Relaxed point defects in Ag2InGaSe4 (I-4)

Each is one defect in a periodic cell, named by the atoms that it adds and removes. Nearby atoms may have rearranged, and its site needn't be the most stable one. Unless it was free, the lattice is the bulk crystal's, which may come from another functional.

Se in place of one Ag atom (Ag11Ga6In6Se25, charge +3), relaxed in r2SCAN:
48
Lattice="3.0392 -9.1177 -5.7269 3.0392 9.1177 -5.7269 9.1177 -3.0392 5.7269" pbc="T T T"
Ag 6.058 -3.11 -8.584
Se 10.497 -1.423 -7.272
Se 7.664 -4.693 -7.233
Se 4.526 -1.429 -7.243
Se 7.624 1.436 -7.202
Se 4.441 4.65 -7.217
Ag 3.075 -3.023 -5.755
Se 3.048 -9.053 -5.692
Ag 9.089 -3.043 -5.737
In 6.064 -0.013 -5.671
In 6.137 -6.022 -5.602
Se 10.745 -4.462 -4.252
Se 7.505 -7.724 -4.228
Se 4.655 -4.445 -4.203
Se 7.49 -1.622 -4.225
Se 13.561 -1.555 -4.239
Se 4.653 1.605 -4.196
Se 10.753 1.614 -4.204
Se 7.467 4.48 -4.22
Se 4.626 7.65 -4.207
Ag 3.032 -6.039 -2.863
Ag 9.098 -6.048 -2.882
Ag 3.063 -0.019 -2.868
Ag 9.099 -0.02 -2.902
Ga 6.074 3.027 -2.852
Ag 9.069 6.067 -2.894
Ga 6.06 -9.015 -2.812
Ga 12.141 -3.143 -2.816
Ga 6.102 -3.035 -2.847
Se 10.761 -1.625 -1.568
Se 10.729 -7.678 -1.514
Se 7.514 -4.451 -1.493
Se 4.676 -1.608 -1.496
Se 1.441 1.618 -1.49
Se 7.565 1.646 -1.527
Se 10.734 4.469 -1.518
In 9.026 -9.034 -0.127
In 3.098 -3.086 -0.095
In 9.151 -3.035 -0.056
Ag 6.082 -6.081 -0.015
Ag 12.155 -0.061 -0.006
Ag 6.151 0.012 -0.023
In 9.098 2.98 0.087
Se 10.575 -4.618 1.465
Se 7.697 -1.497 1.486
Se 10.537 1.347 1.525
Ga 9.23 -6.089 2.781
Ga 8.997 -0.002 2.816

Se in place of one Ag atom (Ag11Ga6In6Se25, charge +1), relaxed in r2SCAN:
48
Lattice="3.0392 -9.1177 -5.7269 3.0392 9.1177 -5.7269 9.1177 -3.0392 5.7269" pbc="T T T"
Ag 6.122 0.009 -11.353
Ag 6.1 -3.041 -8.6
Ga 9.184 -0.09 -8.554
Se 7.663 1.326 -7.412
Se 7.676 -4.707 -7.218
Se 10.616 -1.476 -7.204
Se 4.521 -1.432 -7.188
Se 4.31 4.734 -7.202
Ag 9.051 2.903 -5.894
In 6.19 0.004 -5.759
In 6.113 -6.144 -5.683
Ag 9.124 -3.089 -5.735
Ag 3.016 2.899 -5.631
Se 4.763 -4.357 -4.276
Se 10.719 1.636 -4.258
Se 7.553 4.375 -4.251
Se 7.523 -7.744 -4.21
Se 10.774 -4.476 -4.199
Se 7.554 -1.607 -4.221
Se 13.494 -1.602 -4.17
Se 4.751 1.567 -4.227
Se 4.74 7.605 -4.246
Se 2.473 -5.563 -3.201
Ag 9.104 -6.088 -2.87
Ag 9.132 0.032 -2.873
Ag 3.033 0.072 -2.871
Ag 9.122 6.033 -2.893
Ga 6.17 -3.005 -2.828
Ga 6.094 3.031 -2.838
Ga 12.139 -3.122 -2.742
Se 10.75 -7.708 -1.514
Se 7.521 -4.459 -1.474
Se 4.642 -1.636 -1.547
Se 10.706 -1.644 -1.503
Se 1.423 1.629 -1.457
Se 7.527 1.625 -1.486
Se 10.713 4.489 -1.423
In 9.103 -9.056 -0.037
Ag 12.105 -6.041 -0.012
In 3.19 -3.065 0.043
In 9.104 -3.032 0.018
Ag 6.096 -0.043 -0.026
In 9.112 3.01 0.035
Se 10.523 -4.614 1.531
Se 7.718 -1.436 1.523
Se 10.554 1.418 1.512
Ga 8.999 -5.965 2.802
Ga 9.139 -0.011 2.871

Se in place of one Ga atom (Ag12Ga5In6Se25, charge +1), relaxed in r2SCAN:
48
Lattice="3.0392 -9.1177 -5.7269 3.0392 9.1177 -5.7269 9.1177 -3.0392 5.7269" pbc="T T T"
Ag 6.027 -2.996 -8.634
Ag 6.062 3.031 -8.609
Se 7.592 -4.549 -7.15
Se 4.442 -1.414 -7.233
Se 10.549 -1.391 -7.222
Se 7.676 1.41 -7.234
Se 4.482 4.671 -7.225
In 6.092 -0.039 -5.774
In 6.023 -6.087 -5.675
Ag 9.121 -2.994 -5.688
Se 4.584 1.503 -4.257
Se 7.596 4.58 -4.289
Se 7.481 -7.669 -4.218
Se 4.641 -4.455 -4.212
Se 10.751 -4.485 -4.245
Se 7.467 -1.596 -4.21
Se 13.569 -1.616 -4.237
Se 10.76 1.603 -4.238
Se 4.675 7.697 -4.217
Ga 6.084 -9.109 -2.857
Ag 9.129 -6.077 -2.876
Ga 6.073 -3.05 -2.864
Ga 12.161 -3.045 -2.892
Ag 9.196 -0.056 -2.907
Ga 12.149 3.026 -2.852
Ag 2.97 -0.074 -2.845
Se 6.091 3.046 -2.827
Se 10.721 -7.72 -1.518
Se 7.516 -4.447 -1.522
Se 10.744 -1.667 -1.499
Se 4.662 -1.628 -1.511
Se 1.441 1.634 -1.502
Se 10.717 4.439 -1.512
Se 7.605 1.489 -1.439
In 9.134 -9.12 -0.001
Ag 6.1 -6.088 -0.029
Ag 12.14 -6.094 -0.019
In 9.116 -3.057 -0.007
In 3.016 -2.99 -0.032
Ag 6.052 -0.027 0.044
Ag 12.166 -0.017 -0.025
In 9.167 3.041 0.031
Se 10.501 -4.68 1.488
Se 7.747 -1.423 1.488
Se 10.552 1.407 1.501
Ag 6.122 -2.966 2.878
Ga 9.131 0.004 2.875
Ag 9.12 -3.05 5.712

Ag in place of one Se atom (Ag13Ga6In6Se23, charge +1), relaxed in r2SCAN:
48
Lattice="3.0392 -9.1177 -5.7269 3.0392 9.1177 -5.7269 9.1177 -3.0392 5.7269" pbc="T T T"
Ag 6.091 -3.028 -8.589
Se 7.689 1.434 -7.256
Se 7.708 -4.621 -7.175
Se 4.493 -1.416 -7.212
Se 10.554 -1.392 -7.24
Se 4.474 4.671 -7.226
In 6.069 0.064 -5.761
In 6.07 -6.063 -5.727
In 6.055 6.075 -5.712
Ag 9.122 -2.939 -5.647
Se 10.772 -4.491 -4.295
Se 10.753 1.659 -4.256
Se 7.505 -7.622 -4.194
Se 4.698 -4.437 -4.224
Se 13.571 -1.597 -4.234
Se 4.704 1.669 -4.192
Se 7.517 4.504 -4.199
Se 4.68 7.707 -4.229
Se 7.452 -1.485 -4.149
Ag 9.43 -0.216 -3.063
Ga 6.09 -9.1 -2.866
Ag 3.034 -6.047 -2.898
Ag 9.179 -6.02 -2.858
Ga 12.201 -3.097 -2.921
Ag 3.023 0.069 -2.915
Ga 6.094 -3.028 -2.841
Ga 6.081 3.131 -2.835
Ga 12.143 3.062 -2.821
Ag 7.364 1.21 -1.68
Se 10.722 -7.698 -1.492
Se 7.522 -4.43 -1.499
Se 10.815 -1.697 -1.455
Se 4.598 -1.626 -1.543
Se 1.428 1.645 -1.485
Se 10.666 4.399 -1.474
In 8.942 2.871 -0.174
In 9.121 -9.116 -0.005
Ag 12.148 -6.07 0.007
Ag 6.045 -6.042 -0.027
In 9.144 -3.068 0.002
Ag 12.135 0.054 0.034
Ag 12.131 6.058 -0.022
Ag 5.853 -0.283 0.259
Se 10.524 -4.648 1.536
Se 7.795 -1.403 1.492
Se 10.501 1.487 1.491
Ag 6.141 -2.993 2.857
Ga 9.161 0.06 2.888

Ag in place of one Se atom (Ag13Ga6In6Se23, charge +3), loosely relaxed in r2SCAN:
48
Lattice="3.0392 -9.1177 -5.7269 3.0392 9.1177 -5.7269 9.1177 -3.0392 5.7269" pbc="T T T"
Ag 5.912 -3.049 -8.659
Se 7.619 1.424 -7.276
Se 4.453 -1.385 -7.195
Se 10.448 -1.429 -7.235
Se 4.478 4.646 -7.208
Se 7.582 -4.596 -7.137
Ag 3.09 -3.108 -5.76
In 6 -6.132 -5.685
In 6.145 -0.038 -5.748
Ag 3.339 2.853 -5.695
Ag 15.009 -3.192 -5.6
Ag 9.161 -3.056 -5.623
Se 10.853 1.654 -4.368
Se 7.286 4.492 -4.318
Se 7.492 -7.662 -4.196
Se 4.697 -4.453 -4.201
Se 7.519 -1.582 -4.179
Se 13.523 -1.603 -4.173
Se 4.647 7.646 -4.198
Se 10.815 -4.476 -4.137
Se 4.671 1.376 -4.037
Ag 9.454 -0.165 -3.22
Ga 5.473 3.41 -3.243
Ag 8.896 2.853 -2.987
Ga 6.047 -9.074 -2.873
Ag 3.02 -6.031 -2.931
Ga 6.113 -3.046 -2.852
Ag 9.099 -6.053 -2.832
Ga 12.111 -2.963 -2.74
Ag 2.778 -0.004 -2.721
Se 4.67 -1.55 -1.595
Se 10.617 4.367 -1.629
Se 10.699 -7.7 -1.508
Se 7.526 -4.426 -1.482
Se 10.722 -1.559 -1.401
Se 1.284 1.579 -1.335
In 2.974 -2.847 -0.186
In 9.157 -9.249 -0.115
Ag 5.996 -6.047 -0.137
In 9.148 -3.075 0.023
Ag 5.762 -0.468 0.451
In 9.875 3.478 0.698
Se 10.588 -4.692 1.469
Se 10.628 1.18 1.472
Se 7.796 -1.495 1.567
Ag 5.903 -2.908 2.699
Ga 9.226 -6.113 2.833
Ga 9.104 -0.009 2.967

Ag in place of one Se atom (Ag13Ga6In6Se23, charge -1), relaxed in r2SCAN:
48
Lattice="3.0392 -9.1177 -5.7269 3.0392 9.1177 -5.7269 9.1177 -3.0392 5.7269" pbc="T T T"
Ag 6.385 -2.968 -8.37
Se 4.493 -1.434 -7.278
Se 4.469 4.744 -7.273
Se 7.808 -4.786 -7.165
Se 10.566 -1.415 -7.229
Se 7.699 1.411 -7.191
In 5.947 0.083 -5.761
In 6.093 -6.026 -5.721
Ag 15.091 -3.092 -5.714
Ag 9.082 -3.006 -5.652
In 6.085 6.087 -5.706
Se 4.408 1.711 -4.52
Se 10.88 -4.482 -4.381
Se 10.753 1.718 -4.311
Se 4.675 -4.421 -4.208
Se 13.567 -1.551 -4.201
Se 7.415 -1.494 -4.227
Se 7.358 4.475 -4.16
Se 4.707 7.757 -4.231
Se 7.503 -7.58 -4.128
Ag 9.439 -0.214 -3.183
Ag 9.265 -5.914 -2.921
Ga 12.166 -3.094 -2.938
Ag 3.047 0.111 -2.948
Ga 6.022 2.664 -2.896
Ga 6.108 -9.088 -2.831
Ag 3.066 -6.055 -2.83
Ga 6.08 -2.987 -2.847
Ag 7.476 1.117 -1.645
Se 10.717 -7.72 -1.518
Se 7.513 -4.411 -1.522
Se 10.777 -1.666 -1.512
Se 4.62 -1.563 -1.531
Se 10.657 4.379 -1.452
Se 1.44 1.589 -1.394
Ag 11.895 0.308 -0.084
In 9.071 2.569 -0.079
In 9.117 -9.101 -0.008
Ag 12.142 -6.069 -0.031
Ag 5.962 -5.923 0.02
In 9.125 -3.014 -0.026
Ag 5.873 -0.212 0.304
Se 10.525 -4.61 1.48
Se 7.804 -1.405 1.546
Se 10.673 1.551 1.821
Ag 6.113 -3.104 2.804
Ga 9.091 -5.978 2.878
Ga 9.242 0.025 2.941

Ag in place of one Se atom (Ag13Ga6In6Se23, charge +2, atomic moments summing to 0.7 μB), loosely relaxed in r2SCAN:
48
Lattice="3.0392 -9.1177 -5.7269 3.0392 9.1177 -5.7269 9.1177 -3.0392 5.7269" pbc="T T T"
Ag 6.013 -3.117 -8.533
Se 10.469 -1.456 -7.258
Se 7.624 1.422 -7.286
Se 4.445 -1.363 -7.2
Se 4.44 4.68 -7.249
Se 7.654 -4.65 -7.072
Ag 3.128 -3.15 -5.808
In 6.122 -0.016 -5.757
In 6.005 -6.171 -5.689
Ag 14.946 -3.244 -5.64
Ag 9.194 -3.012 -5.58
Ag 3.338 2.972 -5.581
Se 10.835 1.623 -4.407
Se 7.247 4.489 -4.342
Se 7.508 -7.666 -4.175
Se 4.706 -4.476 -4.206
Se 7.502 -1.564 -4.185
Se 13.514 -1.6 -4.17
Se 4.661 7.65 -4.201
Se 10.792 -4.457 -4.119
Se 4.658 1.359 -4.02
Ga 5.38 3.455 -3.314
Ag 9.464 -0.197 -3.197
Ag 8.827 2.788 -3.007
Ga 6.057 -9.096 -2.874
Ag 2.994 -6.021 -2.92
Ga 6.109 -3.046 -2.863
Ag 9.131 -6.042 -2.823
Ga 12.059 -2.943 -2.743
Ag 2.73 -0.033 -2.739
Se 10.559 4.316 -1.746
Se 4.657 -1.549 -1.617
Se 10.707 -7.741 -1.525
Se 7.522 -4.416 -1.486
Se 10.76 -1.506 -1.349
Se 1.268 1.53 -1.301
In 2.959 -2.852 -0.203
In 9.155 -9.258 -0.123
Ag 6.004 -6.048 -0.129
In 9.153 -3.049 0.007
Ag 5.75 -0.465 0.428
In 10.127 3.725 0.885
Se 10.602 -4.713 1.392
Se 7.784 -1.495 1.544
Se 10.595 1.207 1.527
Ag 5.933 -2.958 2.7
Ga 9.185 -6.076 2.767
Ga 9.134 -0.046 2.95

Ag in place of one Ga atom (Ag13Ga5In6Se24, charge -2), relaxed in r2SCAN:
48
Lattice="3.0392 -9.1177 -5.7269 3.0392 9.1177 -5.7269 9.1177 -3.0392 5.7269" pbc="T T T"
Ga 9.097 0.001 -8.583
Ag 6.19 -3.041 -8.534
Ag 6.013 2.996 -8.497
Se 4.462 -1.461 -7.298
Se 10.555 -1.399 -7.223
Se 7.667 1.36 -7.195
Se 4.458 4.732 -7.205
Se 7.645 -4.613 -7.09
In 6.068 -5.963 -5.673
Ag 3.067 -3.056 -5.733
Ag 9.091 -2.99 -5.683
In 5.952 0 -5.725
Se 10.788 -4.496 -4.292
Se 4.537 1.549 -4.345
Se 10.75 1.607 -4.261
Se 7.594 4.549 -4.336
Se 7.443 -7.683 -4.214
Se 13.556 -1.62 -4.228
Se 7.436 -1.55 -4.223
Se 4.702 7.68 -4.249
Se 4.598 -4.463 -4.108
Ag 2.966 0.018 -2.972
Ag 9.148 -6.093 -2.941
Ga 12.148 -3.093 -2.891
Ga 6.049 -2.969 -2.858
Ag 9.135 0.014 -2.853
Ag 6.104 2.996 -2.876
Ga 12.123 3.039 -2.855
Se 7.543 -4.409 -1.586
Se 10.709 -1.686 -1.568
Se 10.74 -7.731 -1.517
Se 4.634 -1.532 -1.535
Se 10.69 4.422 -1.494
Se 7.61 1.498 -1.388
Se 1.462 1.638 -1.426
Ag 6.104 -6.043 -0.081
Ag 12.109 -0.011 -0.081
In 9.125 -9.12 -0.007
In 3.144 -3.025 -0.008
In 9.11 -3.038 -0.024
In 9.151 2.903 0.013
Ag 12.148 6.042 -0.016
Ag 6.105 -0.022 0.078
Se 10.481 -4.681 1.469
Se 7.786 -1.454 1.557
Se 10.618 1.421 1.578
Ag 6.062 -3.024 2.813
Ga 9.201 -0.016 2.896

Ag in place of one Ga atom (Ag13Ga5In6Se24, charge -1, atomic moments summing to 0.8 μB), relaxed in r2SCAN:
48
Lattice="3.0392 -9.1177 -5.7269 3.0392 9.1177 -5.7269 9.1177 -3.0392 5.7269" pbc="T T T"
Ga 9.1 -0.002 -8.584
Ag 6.184 -3.061 -8.527
Ag 6.014 3 -8.507
Se 4.456 -1.466 -7.299
Se 10.556 -1.405 -7.229
Se 7.675 1.373 -7.204
Se 4.458 4.717 -7.198
Se 7.658 -4.618 -7.075
In 5.974 -0.007 -5.76
In 6.056 -5.986 -5.675
Ag 3.061 -3.051 -5.724
Ag 9.094 -2.971 -5.669
Se 10.77 -4.491 -4.281
Se 4.546 1.523 -4.335
Se 10.746 1.601 -4.259
Se 7.616 4.548 -4.321
Se 7.448 -7.685 -4.221
Se 13.559 -1.62 -4.231
Se 7.431 -1.547 -4.22
Se 4.695 7.669 -4.238
Se 4.601 -4.468 -4.125
Ag 9.141 -6.097 -2.93
Ga 12.151 -3.083 -2.9
Ga 6.048 -2.988 -2.864
Ag 2.981 0 -2.946
Ag 9.131 0.009 -2.855
Ag 6.083 3.011 -2.899
Ga 12.122 3.031 -2.855
Se 7.541 -4.413 -1.581
Se 10.736 -7.721 -1.511
Se 10.715 -1.673 -1.549
Se 4.638 -1.55 -1.526
Se 10.698 4.435 -1.5
Se 7.59 1.53 -1.414
Se 1.457 1.635 -1.446
Ag 6.113 -6.044 -0.077
Ag 12.116 -0.019 -0.057
In 9.125 -9.125 -0.01
In 3.128 -3.033 0
In 9.109 -3.049 -0.02
In 9.153 2.95 0.009
Ag 12.159 6.042 -0.008
Ag 6.109 -0.013 0.067
Se 10.482 -4.679 1.484
Se 7.776 -1.431 1.527
Se 10.605 1.422 1.562
Ag 6.084 -3.01 2.814
Ga 9.181 -0.005 2.898

Ag in place of one In atom (Ag13Ga6In5Se24, charge -2), relaxed in r2SCAN:
48
Lattice="3.0392 -9.1177 -5.7269 3.0392 9.1177 -5.7269 9.1177 -3.0392 5.7269" pbc="T T T"
Ag 6.07 -0.009 -11.415
Ag 6.032 -3.01 -8.612
Se 4.468 -1.418 -7.25
Se 10.538 -1.385 -7.261
Se 7.686 1.385 -7.252
Se 7.67 -4.619 -7.216
Se 4.486 4.666 -7.226
In 6.076 -6.034 -5.728
Ag 9.057 -2.953 -5.684
Ag 6.067 -0.015 -5.748
In 12.129 -0.034 -5.717
Ag 3.108 3.015 -5.668
Ag 9.07 2.971 -5.747
Se 7.525 -7.68 -4.303
Se 10.72 -4.454 -4.277
Se 4.693 -4.444 -4.213
Se 7.467 -1.583 -4.181
Se 13.533 -1.609 -4.202
Se 4.686 1.59 -4.203
Se 10.753 1.596 -4.204
Se 7.464 4.446 -4.214
Se 4.713 7.687 -4.226
Ga 6.072 -9.016 -2.868
Ag 3.093 -6.107 -2.867
Ag 9.108 -6.059 -2.89
Ga 6.182 -3.035 -2.869
Ag 9.126 -0.07 -2.86
Ag 3.057 0.046 -2.87
Ga 5.975 3.03 -2.874
Ag 9.089 6.062 -2.871
Ga 12.17 -3.13 -2.835
Ga 12.167 3.029 -2.848
Se 10.691 -7.727 -1.496
Se 4.649 -1.677 -1.522
Se 10.769 -1.654 -1.478
Se 1.406 1.655 -1.476
Se 7.515 1.656 -1.545
Se 10.72 4.43 -1.49
Se 7.526 -4.481 -1.435
Ag 12.18 -6.059 -0.052
Ag 6.119 -0.031 -0.074
In 3.062 -3.044 0.007
In 9.156 -3.047 -0.004
In 9.075 3.031 -0.002
Se 10.537 -4.655 1.529
Se 7.718 -1.456 1.503
Se 10.493 1.416 1.476
Ga 9.101 0.007 2.866

Ag in place of one In atom (Ag13Ga6In5Se24, charge -1, atomic moments summing to 0.8 μB), relaxed in r2SCAN:
48
Lattice="3.0392 -9.1177 -5.7269 3.0392 9.1177 -5.7269 9.1177 -3.0392 5.7269" pbc="T T T"
Ag 6.072 -0.01 -11.414
Ag 6.011 -2.99 -8.585
Se 10.529 -1.386 -7.255
Se 7.671 -4.625 -7.233
Se 4.441 -1.393 -7.235
Se 7.705 1.369 -7.241
Se 4.482 4.646 -7.221
Ag 3.063 -3.028 -5.772
Ag 9.099 2.979 -5.773
In 6.084 -6.046 -5.733
Ag 9.047 -2.942 -5.684
Ag 6.069 -0.013 -5.738
In 12.138 -0.025 -5.729
Ag 3.087 2.993 -5.668
In 6.087 6.063 -5.715
Se 7.526 -7.681 -4.299
Se 10.705 -4.457 -4.285
Se 4.687 -4.456 -4.215
Se 13.544 -1.598 -4.208
Se 7.466 -1.548 -4.167
Se 4.689 1.569 -4.196
Se 10.755 1.607 -4.216
Se 7.48 4.442 -4.228
Se 4.697 7.677 -4.222
Ga 6.077 -9.035 -2.893
Ag 3.107 -6.117 -2.85
Ag 9.113 -6.069 -2.883
Ga 12.167 -3.114 -2.875
Ga 6.129 -3.02 -2.864
Ag 3.041 0.048 -2.854
Ga 6.014 3.033 -2.875
Ag 9.083 6.065 -2.867
Ag 9.161 -0.057 -2.849
Ga 12.17 3.029 -2.846
Se 10.703 -7.725 -1.502
Se 7.524 -4.459 -1.474
Se 4.63 -1.662 -1.509
Se 10.763 -1.665 -1.486
Se 7.52 1.641 -1.539
Se 1.408 1.651 -1.475
Se 10.725 4.437 -1.495
Ag 6.118 -0.033 -0.061
In 9.142 -3.055 0.008
In 9.09 3.033 -0.012
Se 10.541 -4.661 1.523
Se 7.715 -1.456 1.506
Se 10.511 1.425 1.49
Ga 9.106 0 2.864

Ga in place of one Se atom (Ag12Ga7In6Se23, charge +3), relaxed in r2SCAN:
48
Lattice="3.0392 -9.1177 -5.7269 3.0392 9.1177 -5.7269 9.1177 -3.0392 5.7269" pbc="T T T"
Ag 5.987 -2.972 -8.699
Se 7.68 1.523 -7.322
Se 7.656 -4.538 -7.18
Se 4.494 -1.358 -7.201
Se 10.506 -1.308 -7.226
Se 4.447 4.703 -7.153
In 6.046 -6.104 -5.78
In 6.209 0.024 -5.845
Ag 3.115 -3.051 -5.747
Ag 9.31 -3.046 -5.689
Ag 3.451 2.928 -5.5
Se 7.535 -7.651 -4.297
Se 4.703 -4.489 -4.25
Se 7.46 4.525 -4.344
Se 4.671 7.749 -4.255
Se 7.523 -1.597 -4.221
Se 13.548 -1.557 -4.2
Se 10.699 1.623 -4.224
Se 10.835 -4.442 -4.086
Se 4.878 1.372 -3.931
Ga 5.59 3.541 -3.317
Ag 9.483 -0.309 -3.028
Ga 6.08 -9.029 -2.906
Ag 9.071 -6.06 -2.857
Ag 2.96 -5.957 -2.908
Ga 6.101 -3.104 -2.897
Ag 2.726 0.05 -2.847
Ga 12.128 3.006 -2.832
Ga 12.171 -2.91 -2.745
Ga 7.162 0.43 -1.972
Se 4.605 -1.592 -1.705
Se 10.565 4.456 -1.662
Se 10.695 -7.633 -1.49
Se 7.545 -4.403 -1.494
Se 1.291 1.626 -1.4
Se 10.844 -1.571 -1.247
Ag 6.123 -6.081 -0.075
In 3.037 -2.894 -0.08
In 9.123 -9.078 -0.002
Ag 11.941 5.946 0.016
In 9.151 -3.08 0.066
Ag 5.879 -0.336 0.168
In 9.827 3.506 0.583
Se 10.519 -4.751 1.491
Se 7.757 -1.432 1.53
Se 10.618 1.261 1.489
Ag 5.916 -2.873 2.759
Ga 9.074 0.056 2.955

Ga in place of one Se atom (Ag12Ga7In6Se23, charge -1, atomic moments summing to 1.1 μB), relaxed in r2SCAN:
48
Lattice="3.0392 -9.1177 -5.7269 3.0392 9.1177 -5.7269 9.1177 -3.0392 5.7269" pbc="T T T"
Ag 6.061 3.079 -8.553
Ag 6.238 -2.941 -8.503
Se 7.716 -4.709 -7.225
Se 4.465 -1.406 -7.229
Se 10.555 -1.386 -7.214
Se 7.677 1.433 -7.199
Se 4.443 4.732 -7.229
In 6.101 -6.04 -5.716
Ag 9.099 -3.034 -5.714
Ag 15.12 -3.02 -5.7
In 12.123 0.038 -5.691
In 6.002 0.059 -5.73
Ag 9.058 3.132 -5.679
Se 4.506 1.691 -4.401
Se 10.793 -4.442 -4.256
Se 7.443 -1.568 -4.25
Se 7.51 -7.646 -4.193
Se 4.669 -4.453 -4.205
Se 13.535 -1.555 -4.178
Se 10.71 1.652 -4.207
Se 7.394 4.501 -4.183
Se 4.701 7.766 -4.237
Ag 9.175 -6.009 -2.887
Ga 6.068 -3.001 -2.854
Ga 12.137 -3.045 -2.859
Ag 9.13 -0.03 -2.866
Ag 3.043 0.062 -2.922
Ga 6.04 2.847 -2.878
Ga 6.095 -9.072 -2.831
Ga 12.1 3.11 -2.819
Ag 9.123 6.029 -2.843
Ga 7.454 1.393 -1.564
Se 10.709 -7.714 -1.473
Se 7.497 -4.416 -1.499
Se 4.627 -1.586 -1.514
Se 10.723 -1.634 -1.479
Se 1.445 1.62 -1.432
Se 10.677 4.42 -1.41
Ag 12.136 -6.062 0.014
In 3.037 -3.013 0.007
In 9.099 -3.013 0.01
Ag 11.948 0.213 -0.027
In 9 2.794 -0.013
Ag 6.083 -0.045 0.072
Se 10.491 -4.627 1.513
Se 7.743 -1.427 1.577
Se 10.565 1.538 1.715
Ga 9.173 0.019 2.935

Ga in place of one Se atom (Ag12Ga7In6Se23, charge -3), loosely relaxed in r2SCAN:
48
Lattice="3.0392 -9.1177 -5.7269 3.0392 9.1177 -5.7269 9.1177 -3.0392 5.7269" pbc="T T T"
Ag 6.136 -2.899 -8.695
Ag 6.047 3.07 -8.55
Se 7.653 -4.609 -7.342
Se 4.43 4.722 -7.252
Se 4.491 -1.407 -7.216
Se 10.581 -1.383 -7.218
Se 7.655 1.443 -7.186
In 6.205 -6.024 -5.752
Ag 9.204 -3.162 -5.797
Ag 3.069 -3.058 -5.706
In 6.001 0.071 -5.688
Ag 9.078 3.118 -5.664
Se 7.45 -1.701 -4.407
Se 7.582 -7.71 -4.279
Se 4.569 1.706 -4.329
Se 4.742 7.808 -4.265
Se 4.699 -4.511 -4.2
Se 10.81 -4.442 -4.19
Se 13.548 -1.571 -4.2
Se 10.681 1.602 -4.178
Se 7.412 4.548 -4.221
Ag 3.052 0.032 -2.954
Ag 9.167 -6.072 -2.915
Ga 6.089 -3.001 -2.896
Ag 9.108 -0.178 -2.903
Ga 6.124 -9.027 -2.828
Ga 12.164 -3.038 -2.83
Ga 6.182 2.915 -2.758
Ga 12.075 3.1 -2.827
Ag 9.122 5.962 -2.78
Ga 7.447 1.188 -1.71
Se 10.761 -7.734 -1.486
Se 7.516 -4.426 -1.521
Se 4.695 -1.562 -1.534
Se 10.776 -1.625 -1.46
Se 1.508 1.641 -1.443
Se 10.692 4.375 -1.37
In 3.056 -2.987 -0.056
In 8.747 2.764 -0.137
Ag 12.109 -12.131 -0.029
In 9.098 -9.051 0.033
In 9.13 -3.02 -0.015
Ag 12.032 0.19 0.041
Ag 6.273 -0.105 0.07
Se 10.505 -4.663 1.492
Se 10.482 1.558 1.59
Se 7.79 -1.537 1.655
Ga 9.23 0.014 2.896

Ga in place of one Se atom (Ag12Ga7In6Se23, charge -2, atomic moments summing to 0.5 μB), relaxed in r2SCAN:
48
Lattice="3.0392 -9.1177 -5.7269 3.0392 9.1177 -5.7269 9.1177 -3.0392 5.7269" pbc="T T T"
Ag 6.147 -2.946 -8.637
Ag 6.066 3.056 -8.56
Se 7.685 -4.647 -7.307
Se 4.445 4.709 -7.25
Se 4.486 -1.403 -7.233
Se 10.577 -1.379 -7.224
Se 7.7 1.423 -7.214
In 6.185 -6.037 -5.751
Ag 9.172 -3.118 -5.781
Ag 3.076 -3.052 -5.714
In 12.132 0.045 -5.684
In 6.008 0.07 -5.723
Se 7.446 -1.657 -4.368
Se 4.59 1.72 -4.363
Se 7.578 -7.704 -4.266
Se 4.722 7.766 -4.26
Se 4.704 -4.508 -4.212
Se 10.792 -4.436 -4.21
Se 13.543 -1.574 -4.195
Se 10.687 1.606 -4.174
Se 7.431 4.552 -4.245
Ag 3.061 0.066 -2.985
Ga 6.125 -9.068 -2.864
Ag 9.165 -6.048 -2.894
Ga 6.085 -3.007 -2.895
Ag 9.111 -0.189 -2.887
Ga 12.145 -3.042 -2.839
Ga 6.196 2.919 -2.801
Ga 12.101 3.095 -2.83
Ag 9.12 5.968 -2.786
Se 4.64 -1.591 -1.564
Ga 7.433 1.21 -1.64
Se 10.734 -7.726 -1.471
Se 7.515 -4.411 -1.514
Se 1.5 1.637 -1.453
Se 10.772 -1.629 -1.44
Se 10.725 4.403 -1.391
In 3.046 -3.001 -0.054
In 8.83 2.827 -0.15
Ag 12.123 -12.117 -0.014
Ag 6.052 -6.005 0.041
In 9.123 -3.015 0.006
Ag 12.017 0.203 0.045
Ag 6.203 -0.176 0.063
Se 10.511 -4.663 1.49
Se 10.477 1.56 1.616
Se 7.781 -1.517 1.66
Ga 9.209 0.022 2.914

Ga in place of one Ag atom (Ag11Ga7In6Se24, charge +2), relaxed in r2SCAN:
48
Lattice="3.0392 -9.1177 -5.7269 3.0392 9.1177 -5.7269 9.1177 -3.0392 5.7269" pbc="T T T"
Ag 6.088 -3.042 -8.635
Se 10.477 -1.404 -7.267
Se 7.619 -4.705 -7.24
Se 4.521 -1.432 -7.232
Se 7.645 1.451 -7.194
Se 4.467 4.642 -7.233
Ag 9.06 -3.057 -5.762
Ag 3.063 -3.044 -5.75
In 6.067 0.001 -5.682
Ag 3.051 2.996 -5.721
Ag 9.115 3.058 -5.686
In 6.081 -6.07 -5.642
Se 13.638 -1.695 -4.355
Se 4.566 7.786 -4.334
Se 7.503 -7.717 -4.24
Se 4.652 -4.466 -4.207
Se 10.74 -4.454 -4.249
Se 7.488 -1.614 -4.221
Se 4.664 1.605 -4.18
Se 10.785 1.62 -4.192
Se 7.457 4.521 -4.189
Ag 3.018 -6.099 -2.902
Ag 9.097 -6.056 -2.887
Ga 6.09 -3.038 -2.856
Ag 9.119 -0.019 -2.891
Ga 6.037 -9.016 -2.841
Ga 12.181 -3.128 -2.848
Ag 3.033 0 -2.843
Ga 6.075 3.047 -2.839
Se 10.787 -1.636 -1.566
Se 10.718 -7.699 -1.522
Se 7.504 -4.456 -1.498
Se 4.662 -1.615 -1.499
Se 7.583 1.673 -1.521
Se 1.333 1.53 -1.402
Se 10.818 4.522 -1.404
In 9.062 -9.077 -0.088
In 3.064 -3.062 -0.072
In 9.153 -3.04 -0.07
Ag 6.148 0.02 -0.051
In 9.119 3 0.101
Se 10.569 -4.616 1.469
Se 7.703 -1.484 1.464
Se 10.537 1.354 1.547
Ga 9.224 -6.06 2.83
Ga 9.022 -0.037 2.844
Ag 6.081 -3.027 2.879
Ga 9.105 -3.039 5.716
